Relaxed structures: Pnma NaMgF3(001) on Pnma GdScO3(100)

1 cell of NaMgF3(001) on 1 of GdScO3(100), with [100] along [001]; the film is strained by +4.7% and +0.2% in the plane and −1.6% along its normal. The learned potential PET-MAD placed the film on the substrate, for up to three pairs of terminations. DFT then relaxed up to 6 Å on each side of the interface, with the rest of the substrate held and the rest of the film rigid, and the same atoms of each slab alone.

The interface (42 F, 14 Gd, 14 Mg, 14 Na, 42 O and 14 Sc atoms), relaxed in r2SCAN+rVV10:
140
Lattice="5.4513 0 0 0 7.9097 0 0 0 50.4" pbc="T T F"
O 3.458 0.139 6.58
O 3.458 3.818 6.579
O 0.577 1.98 7.026
Gd 2.818 5.934 7.26
Sc 5.276 0.117 7.432
Sc 5.275 3.841 7.431
Gd 2.663 1.981 7.573
O 4.933 5.934 7.598
O 1.576 4.501 8.523
O 1.577 7.364 8.522
O 4.427 0.512 9.176
O 4.426 3.441 9.174
O 2.001 1.978 9.849
Gd 0.15 5.933 9.849
Sc 2.69 0.018 10.201
Sc 2.69 3.937 10.201
O 3.405 5.933 10.443
Gd 5.339 1.978 10.591
O 1.065 4.496 11.354
O 1.067 7.369 11.354
O 3.767 0.512 11.945
O 3.767 3.443 11.945
Gd 2.626 5.932 12.7
O 0.68 1.977 12.759
Sc 0 0 13.058
Sc 0 3.955 13.058
Gd 2.825 1.977 13.416
O 4.771 5.932 13.358
O 1.685 4.467 14.172
O 1.685 7.398 14.172
O 4.41 0.512 14.815
O 4.41 3.443 14.815
O 2.046 1.977 15.629
Gd 0.1 5.932 15.57
Sc 2.726 0 15.928
Sc 2.726 3.955 15.928
O 3.406 5.932 16.228
Gd 5.352 1.977 16.287
O 1.041 4.467 17.042
O 1.041 7.398 17.042
O 3.767 0.512 17.685
O 3.767 3.443 17.685
Gd 2.626 5.932 18.441
O 0.68 1.977 18.499
Sc 0 0 18.799
Sc 0 3.955 18.799
O 4.771 5.932 19.098
Gd 2.825 1.977 19.157
O 1.685 4.467 19.912
O 1.685 7.398 19.912
O 4.403 0.513 20.533
O 4.403 3.442 20.533
Gd 0.112 5.932 21.291
O 2.063 1.977 21.403
Sc 2.742 3.957 21.659
Sc 2.743 7.907 21.659
Gd 5.334 1.977 22.037
O 3.413 5.932 21.966
O 1.05 4.465 22.765
O 1.05 7.398 22.765
O 3.827 0.515 23.376
O 3.827 3.439 23.377
Gd 2.679 5.931 24.186
O 0.612 1.977 24.268
Sc 0.068 4.02 24.51
Sc 0.068 7.843 24.51
Gd 2.761 1.977 24.785
O 4.809 5.932 24.876
O 1.846 4.249 25.48
O 1.846 7.614 25.48
F 4.325 0.572 26.198
F 4.325 3.381 26.198
F 2.294 1.977 27.136
Mg 2.692 4.004 27.243
Na 0.039 5.932 27.197
Mg 2.692 7.859 27.242
Na 5.439 1.977 27.553
F 3.079 5.931 27.563
F 1.015 4.014 28.279
F 1.015 7.848 28.279
F 3.76 0.347 28.878
F 3.76 3.606 28.878
F 5.146 5.931 29.621
Na 2.513 1.976 29.833
Mg 5.396 3.996 29.916
Na 2.862 5.931 29.87
Mg 5.396 7.866 29.916
F 0.208 1.976 30.118
F 1.6 4.326 30.941
F 1.6 7.536 30.941
F 4.351 4.223 31.551
F 4.351 7.639 31.551
F 2.84 1.977 32.07
Na 0.242 5.932 32.446
Mg 2.675 3.954 32.535
Mg 2.675 7.908 32.536
Na 5.108 1.977 32.625
F 2.51 5.931 33.001
F 1.046 0.387 33.552
F 1.046 3.566 33.553
F 3.772 0.387 34.109
F 3.771 3.566 34.11
F 5.235 5.931 34.662
Na 2.383 1.977 35.037
Mg 5.401 3.953 35.127
Mg 5.402 7.909 35.126
Na 2.968 5.932 35.216
F 0.115 1.976 35.592
F 1.579 4.343 36.144
F 1.579 7.52 36.145
F 4.305 4.339 36.702
F 4.304 7.523 36.7
F 2.84 1.977 37.253
Na 0.242 5.932 37.628
Mg 2.675 3.954 37.718
Mg 2.675 7.908 37.718
Na 5.108 1.977 37.807
F 2.51 5.931 38.183
F 1.046 0.387 38.735
F 1.046 3.566 38.735
F 3.795 0.368 39.31
F 3.794 3.586 39.312
F 5.254 5.933 39.928
Na 2.433 1.975 40.244
Mg 5.426 0.006 40.351
Mg 5.425 3.949 40.351
Na 2.977 5.933 40.376
F 0.145 1.977 40.801
F 1.707 4.239 41.212
F 1.707 7.627 41.214
F 4.404 4.233 42.031
F 4.404 7.634 42.03
F 2.981 1.98 42.77
Mg 2.643 3.987 42.855
Mg 2.643 7.88 42.855
Na 0.022 1.981 43.094
Na 0.221 5.934 43.235
F 2.75 5.934 43.26
F 1.062 0.141 43.87
F 1.065 3.812 43.874

The strained slab of Pnma NaMgF3(001) alone (42 F, 14 Mg and 14 Na atoms), relaxed in r2SCAN+rVV10:
70
Lattice="5.4513 0 0 0 7.9097 0 0 0 30.72" pbc="T T F"
F 4.291 4.095 6.623
F 4.291 7.767 6.622
F 2.612 1.976 7.242
Na 5.131 1.977 7.247
Na 5.336 5.932 7.391
Mg 2.708 0.028 7.626
Mg 2.708 3.924 7.626
F 2.372 5.931 7.726
F 0.951 0.273 8.458
F 0.951 3.678 8.459
F 3.641 0.276 9.277
F 3.641 3.675 9.277
F 5.196 5.93 9.688
Na 2.375 1.975 10.102
Mg 5.379 3.959 10.135
Mg 5.379 7.901 10.135
Na 2.921 5.929 10.23
F 0.106 1.975 10.551
F 1.567 4.327 11.165
F 1.568 7.533 11.164
F 4.326 4.325 11.77
F 4.327 7.535 11.77
F 2.836 1.975 12.297
Na 0.238 5.93 12.673
Mg 2.671 3.952 12.762
Mg 2.672 7.907 12.763
Na 5.104 1.975 12.852
F 2.506 5.929 13.228
F 1.042 0.385 13.78
F 1.042 3.564 13.78
F 3.768 0.385 14.336
F 3.768 3.564 14.337
F 5.231 5.929 14.889
Na 2.379 1.975 15.264
Mg 5.397 3.951 15.355
Na 2.964 5.93 15.443
Mg 5.398 7.907 15.353
F 0.111 1.974 15.819
F 1.575 4.341 16.371
F 1.575 7.518 16.372
F 4.301 4.338 16.929
F 4.3 7.521 16.927
F 2.836 1.975 17.48
Mg 2.671 3.952 17.945
Na 0.238 5.93 17.856
Mg 2.672 7.907 17.945
Na 5.104 1.975 18.035
F 2.506 5.929 18.41
F 1.042 0.385 18.962
F 1.042 3.564 18.963
F 3.791 0.367 19.537
F 3.79 3.584 19.539
F 5.25 5.931 20.155
Na 2.429 1.973 20.471
Mg 5.422 0.005 20.578
Mg 5.421 3.948 20.579
Na 2.973 5.931 20.603
F 0.141 1.975 21.028
F 1.703 4.237 21.439
F 1.703 7.625 21.441
F 4.4 4.231 22.258
F 4.4 7.632 22.257
F 2.977 1.978 22.997
Mg 2.639 3.985 23.082
Mg 2.639 7.878 23.082
Na 0.018 1.979 23.321
Na 0.217 5.932 23.462
F 2.746 5.932 23.487
F 1.058 0.14 24.097
F 1.062 3.81 24.101
